Relaxed point defects in Sb8Se9S3 (P-1)

Each is one defect in a periodic cell, named by the atoms that it adds and removes. Nearby atoms may have rearranged, and its site needn't be the most stable one. Unless it was free, the lattice is the bulk crystal's, which may come from another functional.

Fe in place of one Sb atom (FeS12Sb31Se36, charge +3, atomic moments summing to 2.1 μB), loosely relaxed in r2SCAN+rVV10:
80
Lattice="3.9864 -0.0752 11.9269 7.8904 11.5431 -0.0121 -7.9058 11.5371 0.0012" pbc="T T T"
Sb -4.973 9.586 0.327
Sb -0.978 9.582 0.283
Sb 2.929 9.616 0.271
Sb -0.952 21.121 0.359
S 2.962 4.447 0.597
S 2.922 15.986 0.629
Se -0.995 4.267 0.712
Se -0.983 15.8 0.684
S 0.971 10.827 1.332
S -6.903 10.855 1.392
Se -2.941 10.963 1.538
Se 4.882 10.969 1.563
Sb -3.027 6.146 1.668
Sb 1.003 6.231 1.716
Sb -3.047 17.675 1.659
Sb 0.989 17.846 1.715
Se -1.021 8.01 2.435
Se 2.965 8.029 2.472
Se -1.049 19.577 2.493
Se 2.956 19.597 2.517
Se 1.021 2.195 3.453
Se 0.971 13.672 3.474
Se -2.854 13.737 3.585
Se 4.885 13.744 3.568
Sb 2.999 11.883 4.146
Sb -1 11.822 4.157
Sb -4.863 11.917 4.258
Sb 6.874 11.873 4.293
Se -0.986 16.716 4.396
Se 2.938 16.67 4.445
Se -1.067 5.054 4.511
Se 3.026 5.053 4.53
Se 1.005 9.799 5.084
S -2.968 10.135 5.346
S 4.966 10.195 5.365
Se 0.989 21.547 5.375
Sb 0.947 15.395 5.594
Sb 0.964 3.486 5.718
Sb 4.858 15.345 5.727
Sb -2.883 15.39 5.743
Sb -0.961 7.509 6.18
Sb 2.967 7.534 6.203
Sb 6.92 7.808 6.318
Sb 2.982 19.353 6.35
S 6.961 12.972 6.5
Se 2.986 1.5 6.62
S -0.654 12.486 6.565
Se 2.626 12.673 6.657
Fe 0.948 10.899 7.082
Se 1.009 6.374 7.52
Se 0.989 17.946 7.47
Se 4.914 6.412 7.573
Sb -2.788 11.102 7.596
Sb 4.817 11.162 7.626
Se 4.976 17.954 7.565
Sb 8.857 11.097 7.749
Se -0.666 9.485 8.181
Se 2.668 9.575 8.191
Se 6.841 9.313 8.479
Se 3.012 20.9 8.492
Se 1.026 15.01 9.432
Se 1.005 3.443 9.476
Se 5.004 3.481 9.504
Se 5.006 14.992 9.486
Sb 2.994 5.204 10.244
Sb 2.98 16.757 10.229
Sb 7.032 5.372 10.271
Sb 7.006 16.845 10.289
Se -0.952 12.055 10.355
Se 6.967 12.083 10.391
S 3.005 12.182 10.508
S 10.886 12.182 10.534
Se 4.967 7.206 11.267
S 1.045 18.589 11.332
Se 4.945 18.833 11.27
S 1.003 7.073 11.355
Sb 4.964 1.836 11.6
Sb 1.062 13.396 11.588
Sb 4.928 13.402 11.618
Sb 8.96 13.379 11.66

Fe in place of one Sb atom (FeS12Sb31Se36, charge -3, atomic moments summing to 2.3 μB), loosely relaxed in r2SCAN+rVV10:
80
Lattice="3.9864 -0.0752 11.9269 7.8904 11.5431 -0.0121 -7.9058 11.5371 0.0012" pbc="T T T"
Sb -0.923 9.395 0.298
Sb 2.908 9.461 0.303
Sb -4.974 9.583 0.361
Sb -0.968 21.142 0.404
S 2.972 15.912 0.531
S 2.975 4.465 0.649
Se -1 15.754 0.641
Se -0.994 4.294 0.668
S 0.975 10.733 1.335
S -6.908 10.871 1.427
Se -2.974 10.902 1.508
Se 4.925 10.911 1.553
Sb -2.999 6.121 1.705
Sb -3.072 17.638 1.687
Sb 0.97 17.79 1.755
Sb 0.967 6.105 2.198
Se -1.044 7.992 2.534
Se 2.97 7.997 2.545
Se -0.977 19.559 2.519
Se 2.929 19.565 2.531
Se 0.984 13.579 3.457
Se -2.897 13.733 3.504
Se 4.932 13.723 3.54
Se 0.955 2.397 3.621
Sb 3.017 11.816 4.239
Sb -5.001 12.158 4.232
Se 3.381 5.195 4.325
Sb -1.099 11.749 4.271
Sb 6.955 12.031 4.275
Se -1.329 5.23 4.374
Se -0.895 16.615 4.393
Fe 1.057 4.769 4.525
Se 2.931 16.574 4.463
Se 0.987 9.832 5.317
S -3.015 10.144 5.395
S 4.986 10.123 5.404
Se 1.015 21.521 5.372
Sb 0.981 15.194 5.564
Sb -2.831 15.328 5.727
Sb 4.879 15.309 5.741
Sb -1.045 7.619 6.194
Sb 3.022 7.694 6.209
Sb 6.96 7.737 6.279
Sb 2.956 19.286 6.377
S -0.95 12.747 6.506
S 6.876 12.838 6.611
Se 2.915 12.879 6.596
Se 2.988 1.526 6.672
Se 1.007 6.018 6.878
Se 5 6.296 7.464
Se 0.986 17.886 7.486
Sb -2.925 11.213 7.595
Sb 5.008 11.18 7.621
Se 4.88 17.842 7.551
Sb 0.972 10.803 7.745
Sb 8.88 11.069 7.719
Se 6.92 9.262 8.448
Se -0.985 9.08 8.463
Se 2.952 9.115 8.472
Se 2.986 20.858 8.503
Se 1.055 3.487 9.415
Se 0.99 14.997 9.426
Se 4.992 14.982 9.438
Se 5.014 3.526 9.533
Sb 2.968 16.745 10.194
Sb 7.014 16.847 10.223
Sb 3.079 5.385 10.253
Sb 6.956 5.471 10.356
Se -0.983 12.062 10.369
Se 6.958 12.068 10.393
S 2.993 12.159 10.494
S 10.914 12.212 10.575
Se 4.971 7.347 11.147
S 1.029 18.618 11.343
Se 4.961 18.719 11.295
S 1.005 7.088 11.364
Sb 4.958 1.896 11.637
Sb 1.054 13.403 11.565
Sb 4.928 13.399 11.568
Sb 8.952 13.534 11.584

Fe in place of one Sb atom (FeS12Sb31Se36, charge -2, atomic moments summing to 3.1 μB), relaxed in r2SCAN+rVV10:
80
Lattice="3.9864 -0.0752 11.9269 7.8904 11.5431 -0.0121 -7.9058 11.5371 0.0012" pbc="T T T"
Sb -0.943 9.45 0.295
Sb 2.909 9.511 0.285
Sb -4.981 9.579 0.354
Sb -0.97 21.14 0.394
S 2.968 15.927 0.529
Se -1.004 4.289 0.646
S 2.973 4.454 0.625
Se -1.006 15.775 0.636
S 0.973 10.766 1.333
S -6.913 10.87 1.422
Se -2.967 10.898 1.514
Se 4.905 10.905 1.549
Sb -3.022 6.128 1.663
Sb -3.065 17.642 1.669
Sb 0.966 17.794 1.752
Sb 0.977 6.178 1.982
Se -1.021 7.991 2.505
Se 2.941 8.006 2.521
Se -0.995 19.556 2.509
Se 2.927 19.568 2.527
Se 0.972 13.589 3.458
Se -2.915 13.738 3.504
Se 4.935 13.724 3.521
Se 0.944 2.411 3.703
Sb 3.012 11.846 4.235
Sb -5 12.16 4.239
Se -1.34 5.238 4.318
Se 3.335 5.202 4.301
Sb -1.09 11.766 4.275
Sb 6.931 12.019 4.3
Se -0.918 16.616 4.389
Se 2.91 16.574 4.447
Fe 0.997 4.789 4.627
Se 0.988 9.86 5.32
S -3 10.11 5.415
S 4.981 10.114 5.408
Se 1.001 21.5 5.382
Sb 0.965 15.204 5.575
Sb 4.884 15.339 5.71
Sb -2.871 15.36 5.711
Sb -1.046 7.699 6.229
Sb 3.044 7.718 6.225
Sb 6.96 7.739 6.282
Sb 2.954 19.297 6.359
S -0.971 12.758 6.515
S 6.875 12.822 6.63
Se 2.913 12.894 6.6
Se 2.988 1.486 6.688
Se 1.008 6.046 6.922
Se 4.986 6.303 7.479
Se 4.901 17.848 7.526
Se 0.989 17.882 7.474
Sb -2.942 11.207 7.608
Sb 5.011 11.178 7.625
Sb 0.976 10.846 7.74
Sb 8.88 11.044 7.733
Se -0.974 9.094 8.485
Se 2.952 9.129 8.472
Se 6.899 9.245 8.459
Se 2.988 20.835 8.507
Se 1.038 3.476 9.409
Se 0.995 14.996 9.425
Se 4.986 14.988 9.435
Se 5.01 3.509 9.513
Sb 3.05 5.338 10.212
Sb 2.971 16.764 10.186
Sb 6.994 16.857 10.216
Sb 6.981 5.436 10.318
Se -0.98 12.063 10.375
Se 6.949 12.07 10.389
S 2.987 12.167 10.493
S 10.904 12.203 10.568
Se 4.963 7.284 11.205
S 0.995 7.096 11.336
S 1.027 18.613 11.329
Se 4.955 18.731 11.29
Sb 4.95 1.892 11.626
Sb 1.05 13.408 11.569
Sb 4.921 13.408 11.567
Sb 8.946 13.519 11.578

Fe in place of one Sb atom (FeS12Sb31Se36, atomic moments summing to 4.4 μB), loosely relaxed in r2SCAN+rVV10:
80
Lattice="3.9864 -0.0752 11.9269 7.8904 11.5431 -0.0121 -7.9058 11.5371 0.0012" pbc="T T T"
Sb -4.982 9.564 0.291
Sb -0.962 9.577 0.318
Sb 2.931 9.605 0.309
Sb -0.968 21.09 0.354
S 2.941 15.939 0.541
Se -0.982 4.243 0.631
S 2.963 4.402 0.562
Se -1.012 15.795 0.613
S -6.903 10.805 1.38
S 0.965 10.811 1.391
Se -2.979 10.921 1.507
Se 4.922 10.923 1.564
Sb -3.035 6.124 1.662
Sb 0.992 6.226 1.727
Sb -3.058 17.659 1.656
Sb 0.97 17.759 1.723
Se -1.03 7.993 2.444
Se 2.947 8.017 2.492
Se -1.027 19.529 2.473
Se 2.949 19.557 2.471
Se 0.999 13.648 3.401
Se -2.936 13.698 3.422
Se 0.783 1.948 3.561
Se 5.183 13.587 3.575
Sb -0.991 11.843 4.204
Sb -5.02 11.878 4.217
Sb 3.161 11.899 4.217
Se 2.96 5.021 4.393
Se -0.964 5.114 4.383
Se 2.973 16.583 4.378
Se -0.987 16.669 4.385
Fe 6.888 12.114 4.842
Se 1.042 9.961 5.321
Se 8.679 10.238 5.282
S 5.194 10.44 5.336
S -2.95 10.063 5.43
Sb 0.973 15.217 5.521
Sb 0.963 3.708 5.587
Sb -2.944 15.227 5.571
Sb 4.963 15.325 5.62
Sb -0.971 7.801 6.242
Sb 6.902 7.65 6.289
Sb 3.019 7.7 6.296
Sb 2.955 19.309 6.295
S -0.973 12.838 6.456
Se 2.988 1.462 6.569
Se 2.969 13.03 6.569
S 6.936 13.097 6.817
Se 1.035 6.395 7.432
Se 4.907 17.94 7.441
Se 4.962 6.32 7.527
Se 0.982 17.917 7.471
Sb -2.902 11.138 7.636
Sb 1.002 11.081 7.666
Sb 8.85 11.146 7.739
Sb 5.018 11.241 7.691
Se -0.969 9.252 8.444
Se 3.052 9.345 8.401
Se 6.892 9.305 8.43
Se 2.935 20.881 8.43
Se 1.019 3.425 9.449
Se 5.002 3.437 9.445
Se 1.012 14.969 9.399
Se 4.981 15.003 9.44
Sb 2.997 5.22 10.18
Sb 7.007 5.328 10.244
Sb 2.977 16.773 10.159
Sb 7.008 16.867 10.23
Se -0.957 12.053 10.361
Se 6.945 12.061 10.46
S 2.995 12.172 10.519
S 10.878 12.179 10.541
S 1.022 7.024 11.334
Se 4.965 7.189 11.27
S 1.008 18.584 11.339
Se 4.944 18.742 11.269
Sb 4.945 1.875 11.58
Sb 1.041 13.409 11.578
Sb 8.962 13.436 11.645
Sb 4.911 13.458 11.586

Fe in place of one Sb atom (FeS12Sb31Se36, charge +2, atomic moments summing to 3 μB), loosely relaxed in r2SCAN+rVV10:
80
Lattice="3.9864 -0.0752 11.9269 7.8904 11.5431 -0.0121 -7.9058 11.5371 0.0012" pbc="T T T"
Sb -4.986 9.584 0.288
Sb -0.96 9.604 0.304
Sb 2.929 9.643 0.302
Sb -0.979 21.134 0.356
S 2.944 4.404 0.574
Se -1.01 15.782 0.636
S 2.952 15.973 0.557
Se -0.981 4.234 0.678
S -6.906 10.813 1.393
S 0.972 10.832 1.392
Se -2.981 10.922 1.52
Sb -3.043 6.151 1.649
Se 4.915 10.943 1.588
Sb -3.061 17.638 1.648
Sb 0.99 6.282 1.694
Sb 0.964 17.769 1.694
Se -1.024 8.025 2.443
Se -1.049 19.516 2.45
Se 2.957 8.021 2.483
Se 2.938 19.56 2.462
Se 0.995 13.638 3.412
Se -2.915 13.684 3.425
Se 0.725 1.925 3.626
Se 5.234 13.568 3.639
Sb -1.002 11.845 4.194
Sb -5.01 11.873 4.24
Sb 3.155 11.929 4.282
Se 2.947 4.98 4.369
Se -0.974 5.123 4.378
Se 2.993 16.561 4.375
Se -0.978 16.651 4.4
Fe 6.89 12.117 4.836
Se 8.647 10.266 5.205
Se 1.046 9.938 5.319
S 5.224 10.474 5.324
S -2.975 10.068 5.391
Sb 1.006 15.189 5.547
Sb 0.947 3.777 5.631
Sb -2.974 15.189 5.591
Sb 4.979 15.404 5.685
Sb 6.914 7.479 6.186
Sb -0.954 7.865 6.214
Sb 3.043 7.707 6.276
Sb 2.938 19.284 6.281
S -0.973 12.814 6.474
Se 2.99 1.482 6.578
Se 2.954 13.045 6.63
S 6.954 13.097 6.819
Se 1.047 6.408 7.395
Se 4.895 17.939 7.428
Se 4.965 6.284 7.504
Se 0.995 17.872 7.472
Sb -2.922 11.163 7.597
Sb 0.996 11.104 7.655
Sb 8.815 11.082 7.709
Sb 5.039 11.19 7.718
Se -0.988 9.264 8.436
Se 3.079 9.335 8.387
Se 6.891 9.269 8.365
Se 2.912 20.865 8.41
Se 1.01 14.967 9.411
Se 1.026 3.443 9.453
Se 4.996 3.428 9.463
Se 5.001 15.008 9.453
Sb 3.003 5.199 10.228
Sb 2.979 16.769 10.184
Sb 7.007 16.88 10.234
Sb 7.012 5.325 10.253
Se -0.965 12.051 10.363
Se 6.96 12.057 10.446
S 3.004 12.172 10.522
S 10.871 12.175 10.551
Se 4.976 7.224 11.23
Se 4.941 18.754 11.241
S 1.038 7.042 11.315
S 1.007 18.554 11.324
Sb 4.937 1.866 11.602
Sb 1.044 13.405 11.589
Sb 4.922 13.444 11.595
Sb 8.964 13.433 11.652
